Relaxed structures: amorphous Ge20Ga16Se64

A learned potential made each cell by melting and quenching, and DFT then relaxed it at 0 K.

A cell of the glass, with its volume free (16 Ga, 20 Ge and 64 Se atoms), relaxed in r2SCAN+rVV10:
100
Lattice="14.2142 0 0 0 14.2142 0 0 0 14.2142" pbc="T T T"
Ge 9.34 12.531 0.326
Se 13.482 7.385 0.478
Se 2.397 11.507 0.452
Ge 1.416 6.335 0.633
Se 5.693 13.727 0.593
Ga 2.205 13.924 0.61
Se 12.497 11.024 1.015
Se 14.025 0.186 1.136
Se 6.142 9.979 1.184
Se 4.161 4.1 1.286
Se 2.981 7.835 1.459
Se 7.993 3.537 1.684
Ga 7.494 7.89 1.75
Se 10.962 4.649 1.883
Se 0.845 4.468 2.032
Ge 5.886 2.236 2.059
Ge 13.133 5.791 2.202
Ga 6.555 12.178 2.251
Ga 4.34 6.162 2.497
Ga 13.783 12.362 2.485
Se 3.024 0.754 2.618
Se 9.769 8.267 2.574
Se 8.858 12.752 2.614
Se 1.688 11.194 2.742
Se 11.483 2.707 3.103
Se 6.238 7.089 3.568
Ge 10.414 6.359 3.722
Ga 3.015 12.944 3.793
Se 12.447 13.391 4.234
Se 12.677 6.66 4.353
Se 5.315 12.322 4.391
Se 6.676 2.246 4.486
Se 3.285 5.259 4.64
Se 3.218 9.383 5.25
Ge 11.074 3.309 5.426
Se 9.391 5.051 5.39
Se 13.547 9.838 5.439
Ga 5.921 0.27 5.546
Ge 5.737 4.822 5.491
Se 0.399 2.251 5.55
Se 9.927 10.94 5.853
Ge 12.146 11.634 5.877
Se 1.944 12.91 6.005
Ga 14.043 14.188 5.995
Ge 3.123 7.196 6.093
Se 9.984 1.399 6.282
Ga 1.429 10.517 6.36
Se 13.114 3.656 6.666
Se 4.074 1.071 6.974
Se 7.483 13.445 7.047
Se 5.267 7.052 7.104
Se 1.179 6.578 7.254
Ge 5.104 3.265 7.49
Se 12.768 13.031 7.747
Se 11.086 7.6 7.841
Ge 9.903 9.693 7.881
Se 7.636 9.282 8.044
Se 4.851 11.416 8.285
Ga 10.997 0.686 8.357
Se 7.379 2.944 8.503
Se 1.12 10.443 8.798
Ga 4.143 13.698 8.925
Ge 7.404 0.545 8.985
Se 10.823 4.538 9.119
Ga 1.315 8.053 9.091
Ga 4.815 6.361 9.342
Se 1.827 14.034 9.324
Se 4.006 4.045 9.553
Se 0.532 4.236 9.683
Ge 7.118 11.163 9.652
Se 11.029 10.602 9.815
Se 12.776 1.128 9.95
Ga 3.388 10.425 9.894
Se 9.429 0.099 10.054
Ge 12.588 3.393 10.13
Ge 11.472 8.276 10.072
Se 6.984 6.194 10.269
Se 5.654 0.35 10.54
Se 3.321 7.997 10.461
Ge 6.434 3.932 10.732
Se 13.816 7.907 10.929
Ga 10.303 5.266 11.36
Se 6.233 9.582 11.378
Ge 0.082 5.574 11.558
Ge 1.8 13.338 11.555
Se 10.102 7.555 11.833
Se 13.799 12.386 11.777
Se 3.482 11.704 11.93
Se 8.81 3.599 12.172
Se 12.444 4.313 12.454
Se 2.413 0.986 12.842
Se 2.073 5.422 12.754
Se 5.363 3.673 12.972
Se 7.312 13.068 13.229
Ga 7.217 10.537 13.265
Se 9.604 10.38 13.628
Se 10.797 14.133 13.582
Se 7.355 6.922 13.773
Ge 7.392 4.562 13.908
Ge 12.823 12.927 13.863

A cell of the glass, with its volume free (16 Ga, 20 Ge and 64 Se atoms), relaxed in r2SCAN+rVV10:
100
Lattice="14.0415 0 0 0 14.0415 0 0 0 14.0415" pbc="T T T"
Se 5.771 6.824 0.052
Ga 2.818 10.159 0.172
Se 0.039 5.18 0.301
Se 12.031 13.122 0.258
Ga 0.22 7.544 0.477
Se 1.006 11.708 0.534
Se 3.348 0.879 0.929
Se 4.93 11.108 0.907
Se 7.003 3.339 1.117
Se 3.178 4.423 1.112
Se 12.365 8.763 1.322
Ga 3.918 6.645 1.661
Se 2.169 8.352 1.783
Ga 12.332 0.432 2.129
Ga 4.503 13.141 2.204
Se 13.914 2.166 2.419
Se 10.265 11.417 2.475
Se 9.956 1.046 2.551
Se 11.398 4.88 2.798
Se 9.108 7.671 3.072
Se 6.472 0.06 3.23
Ga 6.311 3.976 3.317
Se 6.814 10.399 3.489
Se 5.362 6.302 3.652
Ge 9.07 9.915 3.806
Ga 10.32 3.026 3.872
Se 1.42 5.653 4.003
Se 4.292 2.864 4.179
Se 3.188 12.781 4.162
Se 12.876 13.169 4.158
Ge 10.855 6.63 4.263
Ge 10.263 13.159 4.294
Ge 13.475 1.443 4.62
Se 12.729 8.056 4.677
Se 8.234 3.983 4.837
Ga 3.564 5.155 4.847
Se 3.731 9.23 5.052
Ge 5.131 13.704 5.129
Se 1.535 1.836 5.575
Ga 5.934 9.963 5.601
Se 11.693 2.468 5.751
Ge 0.272 6.685 5.796
Se 9.815 10.259 6.048
Se 4.879 1.816 6.297
Se 8.481 0.485 6.549
Se 6.825 7.829 6.521
Se 10.238 6.181 6.58
Se 5.62 12.129 6.928
Ga 8.393 2.806 7.044
Ge 9.143 8.226 7.023
Ge 3.299 8.245 7.104
Se 3.827 5.734 7.208
Se 0.969 8.464 7.227
Se 13.793 4.876 7.305
Se 12.98 11.066 7.455
Ge 1.305 1.197 7.811
Se 2.32 13.117 8.191
Se 10.433 3.232 8.306
Ge 7.304 13.502 8.291
Ge 1.827 4.905 8.443
Se 13.139 0.76 8.49
Se 6.961 4.244 8.475
Se 10.871 11.732 8.546
Ge 0.066 12.635 8.746
Se 4.347 9.451 8.834
Ga 6.333 8.08 8.98
Se 5.507 0.754 9.23
Se 2.394 2.769 9.247
Se 12.015 7.825 9.322
Se 8.776 8.656 9.407
Ge 9.066 4.411 9.776
Se 8.343 12.187 9.793
Se 2.007 6.36 10.259
Ge 10.169 6.687 10.274
Ga 6.503 2.646 10.358
Ga 13.697 6.588 10.502
Se 5.845 6.476 10.616
Se 12.61 4.432 10.785
Ge 11.594 12 10.814
Se 13.937 11.829 10.987
Se 10.812 0.21 11.115
Se 8.444 3.111 11.652
Se 6.649 10.054 11.784
Se 3.552 13.207 11.753
Se 4.609 3.18 11.975
Ga 5.113 8.252 12.072
Se 2.94 9.202 12.061
Se 13.94 8.418 12.216
Se 10.379 10.548 12.351
Se 0.592 1.338 12.546
Se 10.345 6.709 12.818
Ga 5.625 11.962 12.765
Ge 12.274 0.89 12.853
Ga 4.835 0.902 12.999
Ge 12.169 4.799 13.041
Ge 11.755 8.781 13.1
Se 6.937 13.932 13.156
Ge 1.892 13.585 13.495
Se 11.155 2.824 13.889
Ge 5.256 4.418 14.017

A cell of the glass, with its volume free (16 Ga, 20 Ge and 64 Se atoms), relaxed in r2SCAN+rVV10:
100
Lattice="14.2785 0 0 0 14.2785 0 0 0 14.2785" pbc="T T T"
Se 9.22 4.62 0.069
Se 4.244 14.033 0.287
Se 4.857 6.434 0.41
Se 0.04 8.205 0.634
Ge 1.163 4.563 0.733
Se 7.861 0.983 0.758
Ge 7.35 3.313 0.76
Ge 13.356 6.037 0.794
Se 2.538 2.608 1.076
Se 10.074 10.471 1.317
Se 8.213 7.393 1.452
Se 3.183 9.556 1.637
Se 12.115 13.738 1.814
Se 13.756 2.678 2.248
Ga 6.127 6.239 2.432
Ge 1.558 8.011 2.399
Se 11.824 6.136 2.611
Se 2.336 5.679 2.678
Ge 8.422 9.488 2.685
Se 1.621 13.233 2.751
Se 6.735 4.003 2.94
Se 6.483 10.99 2.897
Ge 11.042 11.944 2.899
Ge 12.177 3.962 3.441
Ge 4.62 9.488 3.492
Ge 13.703 13.213 3.542
Se 10.365 2.52 3.693
Se 12.885 11.039 4.066
Se 9.389 12.849 4.342
Se 5.353 7.444 4.36
Se 5.055 13.993 4.376
Ga 0.293 2.244 4.504
Se 0.623 8.277 4.517
Ga 2.927 12.987 4.726
Ga 0.97 5.916 4.808
Se 9.328 8.864 4.767
Se 2.637 2.425 4.906
Ga 5.871 11.955 5.184
Se 13.336 0.392 5.419
Se 3.728 10.629 5.401
Se 13.477 4.314 5.487
Ga 9.445 3.072 5.79
Ge 9.229 11.024 5.844
Se 7.759 1.295 6.108
Se 5.496 4.508 6.154
Se 8.825 5.296 6.397
Se 1.771 13.379 6.827
Se 2.221 6.158 6.858
Ge 2.51 1.349 7.001
Se 12.66 7.765 6.98
Se 7.223 11.374 6.988
Se 11.036 11.189 7.346
Ga 6.093 2.592 7.365
Se 10.85 2.553 7.806
Ga 4.571 5.838 7.924
Se 5.585 7.948 8.081
Se 4.475 1.029 8.217
Ga 8.869 1.21 8.326
Se 0.738 2.497 8.252
Ge 11.067 9.004 8.297
Se 8.874 8.185 8.432
Ga 9.272 4.331 8.523
Se 1.583 9.475 8.587
Ga 1.747 4.692 8.69
Ge 13.962 8.12 8.937
Se 9.095 13.356 9.282
Se 7.432 2.957 9.415
Se 14.003 5.747 9.611
Se 3.795 4.709 9.862
Se 13.857 13.732 10.086
Se 12.325 9.166 10.306
Se 6.638 10.688 10.296
Ga 5.476 8.551 10.369
Se 10.251 5.378 10.498
Ga 0.598 1.568 10.613
Ga 8.968 7.509 10.726
Ge 2.223 10.05 10.849
Se 3.155 12.247 10.893
Se 6.233 0.12 11.373
Se 2.9 1.634 11.386
Ge 8.562 14.166 11.411
Se 10.278 1.559 11.627
Se 6.808 6.791 11.65
Se 3.503 8.301 11.713
Ge 0.936 12.699 11.685
Se 13.375 2.847 11.921
Ga 14.111 5.095 11.956
Ga 9.661 3.739 12.223
Ge 7.911 10.587 12.25
Se 9.744 9.063 12.341
Se 0.39 10.46 12.294
Se 1.97 5.448 12.945
Se 12.197 6.112 13.042
Se 9.037 12.539 13.066
Se 5.69 3.322 13.337
Ge 2.459 1.006 13.596
Ge 5.989 0.985 13.559
Se 0.588 13.875 13.74
Ge 6.564 7.784 13.878
Se 6.217 10.084 13.891

A cell of the glass, with its volume free (16 Ga, 20 Ge and 64 Se atoms), relaxed in r2SCAN+rVV10:
100
Lattice="14.237 0 0 0 14.237 0 0 0 14.237" pbc="T T T"
Ge 12.706 5.421 0.024
Se 5.743 0.484 0.088
Se 0.004 3.68 0.221
Ge 4.675 3.548 0.383
Ge 7.973 0.98 0.461
Se 8.292 3.322 0.475
Se 3.179 5.688 0.578
Se 3.364 9.288 0.793
Se 6.671 7.212 0.976
Se 7.244 10.869 1.128
Se 11.003 5.679 1.642
Se 11.559 1.814 1.655
Ga 5.555 9.208 1.706
Se 1.004 11.314 1.804
Ge 10.021 3.586 2.106
Se 3.107 2.391 2.196
Se 11.617 12.225 2.306
Ga 4.866 0.656 2.384
Se 8.322 0.096 2.732
Ge 10.725 0.04 2.987
Ge 6.948 12.131 3.03
Ge 13.828 12.661 3.083
Se 0.275 0.696 3.154
Se 9.16 8.276 3.281
Se 4.678 12.76 3.388
Se 5.478 5.431 3.581
Se 13.021 8.479 3.723
Ge 4.274 3.499 3.98
Se 6.107 1.973 4.091
Se 1.759 6.998 4.058
Se 5.144 9.255 4.146
Se 9 3.873 4.205
Se 12.962 3.868 4.452
Ga 4.119 7.085 4.554
Ge 10.894 8.463 4.799
Ga 7.524 9.142 4.86
Ge 13.121 1.427 4.961
Se 8.068 11.542 4.98
Se 0.329 12.016 5.233
Se 11.012 0.459 5.291
Ge 13.446 9.977 5.526
Ga 10.759 4.399 5.711
Se 2.732 3.184 5.802
Se 11.213 10.423 6.141
Ga 0.292 3.691 6.272
Ge 1.509 7.271 6.367
Ga 6.157 1.417 6.559
Se 11.097 6.771 6.555
Se 7.173 7.603 6.621
Se 4.071 0.214 7.091
Se 14.121 1.499 7.094
Se 3.816 7.049 7.084
Se 8.162 0.321 7.189
Se 6.754 3.672 7.219
Se 0.59 9.19 7.327
Ga 3.102 4.747 7.633
Se 10.782 3.308 7.815
Se 0.626 5.472 7.81
Ga 9.1 7.615 7.923
Se 6.485 11.367 7.916
Ge 8.567 2.465 8.148
Ga 4.767 12.683 8.82
Se 9.516 9.687 9.07
Ga 3.703 1.444 9.161
Se 3.869 3.753 9.569
Se 2.901 11.516 9.647
Se 13.161 12.076 9.64
Se 9.059 5.89 9.679
Ge 7.286 10.164 9.749
Se 9.688 13.043 9.819
Se 5.916 8.248 10.114
Se 12.543 8.304 10.278
Se 8.333 2.488 10.522
Se 5.161 0.131 10.608
Se 1.53 0.884 10.615
Se 12.259 1.673 10.774
Ga 10.016 0.887 10.947
Ge 13.637 14.022 10.966
Se 1.58 5.917 11.162
Ga 3.035 13.257 11.241
Ge 7.476 6.892 11.258
Ga 10.627 7.025 11.295
Ge 12.773 10.502 11.38
Se 11.969 5.1 11.946
Ga 13.832 6.875 11.877
Ge 9.311 12.109 11.894
Se 7.17 11.154 11.951
Se 5.942 5.247 12.06
Se 0.661 10.146 12.369
Se 3.294 2.633 12.839
Se 8.997 7.851 12.777
Se 4.176 8.88 12.842
Se 11.005 10.738 12.937
Ga 1.848 4.504 13.067
Se 13.55 13.712 13.335
Se 9.679 14.137 13.331
Se 3.165 12.753 13.55
Ge 4.965 6.782 13.636
Ge 0.951 12.062 13.765
Se 13.558 7.607 14.147

A cell of the glass, with its volume free (16 Ga, 20 Ge and 64 Se atoms), relaxed in r2SCAN+rVV10:
100
Lattice="14.3169 0 0 0 14.3169 0 0 0 14.3169" pbc="T T T"
Ge 5.091 0.441 0.114
Se 12.918 8.986 0.378
Se 11.007 13.578 0.471
Ge 1.985 5.5 0.603
Se 9.147 8.94 0.645
Se 4.814 2.707 0.652
Ga 5.763 6.369 0.73
Se 5.474 8.85 0.742
Se 1.508 3.382 1.507
Ge 9.961 3.506 1.512
Ge 2.067 13.046 1.626
Se 6.451 13.595 1.695
Ge 13.642 4.398 1.786
Se 10.418 5.826 1.776
Se 1.474 10.751 1.803
Se 2.042 7.415 1.892
Se 0.078 14.3 1.99
Se 12.099 2.561 2.257
Ga 6.196 3.332 2.514
Se 9.313 11.593 2.837
Se 5.7 5.611 2.935
Se 8.409 2.594 3.02
Ge 5.24 14.023 3.66
Se 13.474 5.644 3.753
Se 3.079 13.051 3.77
Se 10.336 0.336 4.439
Se 5.027 2.003 4.415
Se 7.896 8.668 4.472
Se 11.747 8.796 4.533
Ge 9.815 10.056 4.562
Ga 12.644 3.575 4.728
Ga 8.595 12.903 4.7
Se 1.01 9.275 4.855
Se 13.645 12.5 5.14
Se 14.24 2.003 5.415
Se 6.34 12.902 5.407
Se 3.138 6.497 5.454
Se 8.648 6.812 5.668
Ga 13.296 10.116 5.783
Ga 11.56 13.151 6.021
Se 10.692 3.933 6.061
Ge 10.062 1.715 6.423
Ge 1.51 7.781 6.535
Se 9.712 11.578 6.503
Ga 6.021 1.932 6.705
Se 6.007 4.385 6.79
Ge 2.664 0.049 6.871
Se 2.829 11.92 7.111
Ga 3.86 5.482 7.417
Se 13.975 6.506 7.401
Ga 0.509 12.19 7.418
Se 8.131 1.311 7.639
Ga 13.616 1.598 7.673
Se 6.617 9.19 7.69
Se 11.464 0.376 7.916
Ge 8.463 7.64 7.883
Se 2.582 3.462 7.973
Se 13.178 10.618 8.14
Se 4.813 0.512 8.307
Se 10.436 8.638 8.647
Se 2.201 8.736 8.632
Se 0.78 14.282 8.665
Ge 6.349 4.972 9.14
Se 13.215 3.364 9.277
Se 8.565 5.713 9.281
Se 4.651 6.574 9.368
Ge 0.492 7.329 9.45
Ga 4.048 2.366 9.703
Se 7.747 12.257 9.728
Ge 6.617 10.139 9.827
Ge 1.126 3.654 9.896
Se 6.116 3.204 10.606
Se 13.349 8.685 10.776
Se 4.604 10.867 10.79
Se 1.359 5.747 10.991
Ga 9.954 8.806 10.971
Se 9.75 0.238 11.207
Se 2.274 2.152 11.313
Se 7.492 8.481 11.376
Ga 6.07 12.579 11.596
Ga 9.293 12.264 11.684
Se 10.999 10.702 11.889
Se 5.851 0.538 12.193
Se 10.732 6.665 12.223
Se 2.004 9.264 12.577
Se 13.141 1.451 12.827
Se 14.282 12.284 12.782
Ge 12.953 7.495 12.868
Ge 10.829 0.96 13.144
Se 3.812 5.837 13.429
Se 7.405 5.585 13.471
Se 7.552 11.937 13.456
Se 9.476 2.865 13.598
Ga 7.322 9.558 13.572
Se 13.994 5.306 13.748
Se 3.095 13.594 13.896
Ge 0.473 10.329 14.031
Ge 9.291 6.746 14.244
Ga 3.26 8.209 14.261
Ge 13.317 13.879 14.257

A cell of the glass, with its volume free (16 Ga, 20 Ge and 64 Se atoms), relaxed in r2SCAN+rVV10:
100
Lattice="14.4559 0 0 0 14.4559 0 0 0 14.4559" pbc="T T T"
Se 9.235 2.059 0.037
Ge 10.288 14.217 0.114
Se 4.264 10.095 0.22
Se 5.912 14.444 0.154
Se 12.622 14.449 0.386
Ge 12.806 5.295 0.476
Se 2.527 6.683 0.539
Ge 5.159 2.153 0.625
Se 2.806 2.189 0.93
Se 7.87 10.084 0.862
Ge 0.307 10.715 1.134
Ga 2.087 8.922 1.369
Se 0.059 4.043 1.498
Ga 9.196 8.141 1.682
Se 10.972 5.246 1.968
Ge 5.778 9.636 2.001
Se 2.111 12.292 2.068
Se 7.72 6.384 2.214
Se 9.732 13.274 2.191
Se 6.214 3.372 2.411
Ge 11.901 14.127 2.689
Se 5.69 7.454 2.911
Se 11.036 9.017 2.867
Ge 2.733 2.119 3.287
Se 0.601 1.028 3.465
Ge 11.773 6.881 3.53
Ga 0.355 5.058 3.614
Se 5.628 11.421 3.572
Se 14.105 7.331 3.703
Se 2.921 8.776 3.698
Se 11.468 1.723 3.766
Ge 3.276 11.08 3.841
Se 13.002 12.408 3.862
Ga 0.848 13.076 4.005
Se 4.177 0.533 4.216
Ge 6.102 1.929 4.26
Se 2.729 4.355 4.317
Se 8.031 0.63 4.667
Ga 13.421 1.908 5.078
Se 8.15 8.933 5.131
Se 10.595 5.805 5.344
Se 13.804 4.18 5.718
Se 2.311 12.194 5.69
Se 9.659 12.367 5.775
Se 5.988 3.079 6.324
Ge 9.795 7.805 6.316
Se 5.017 6.875 6.543
Ga 1.63 4.165 6.598
Se 11.8 8.908 6.778
Ge 7.476 1.289 6.887
Ga 6.787 8.318 6.99
Se 12.977 0.691 7.057
Ge 11.159 11.151 7.132
Se 13.475 11.71 7.059
Ga 8.029 12.104 7.546
Se 2.421 2.19 7.839
Se 6.099 10.51 7.803
Se 9.395 2.24 7.899
Se 6.478 13.886 7.926
Se 1.785 5.984 8.024
Ge 0.404 0.921 8.385
Se 8.587 7.305 8.413
Ga 4.123 6.056 8.59
Se 1.652 13.439 8.982
Se 9.881 11.384 9.153
Ge 14.152 12.125 9.259
Se 5.611 4.502 9.691
Se 3.857 8.333 9.728
Ga 9.492 9.061 9.902
Ga 5.555 10.085 10.147
Ge 8.896 2.254 10.207
Se 14.147 2.158 10.297
Se 0.252 10.04 10.287
Ge 1.93 2.734 10.372
Se 11.492 7.964 10.622
Se 12.655 13.064 10.76
Se 6.959 1.142 10.903
Se 10.92 1.378 11.1
Se 4.244 11.794 11.111
Se 3.597 1.37 11.321
Se 8.983 4.392 11.326
Se 7.765 10.082 11.336
Ge 4.501 3.587 11.586
Se 2.348 4.697 11.555
Ga 2.29 10.582 11.677
Se 2.689 8.159 11.82
Ga 13.47 11.277 12.134
Ge 10.456 3.085 12.637
Se 6.144 6.964 12.83
Se 9.149 13.117 12.883
Se 12.588 3.963 12.981
Ge 11.598 8.338 12.952
Ga 7.673 0.563 13.094
Ga 7.655 8.658 13.297
Se 1.038 11.785 13.377
Se 5.783 3.868 13.558
Se 11.674 10.591 13.556
Se 9.637 7.271 13.807
Ga 4.216 7.803 13.823
Se 13.528 7.397 14.021
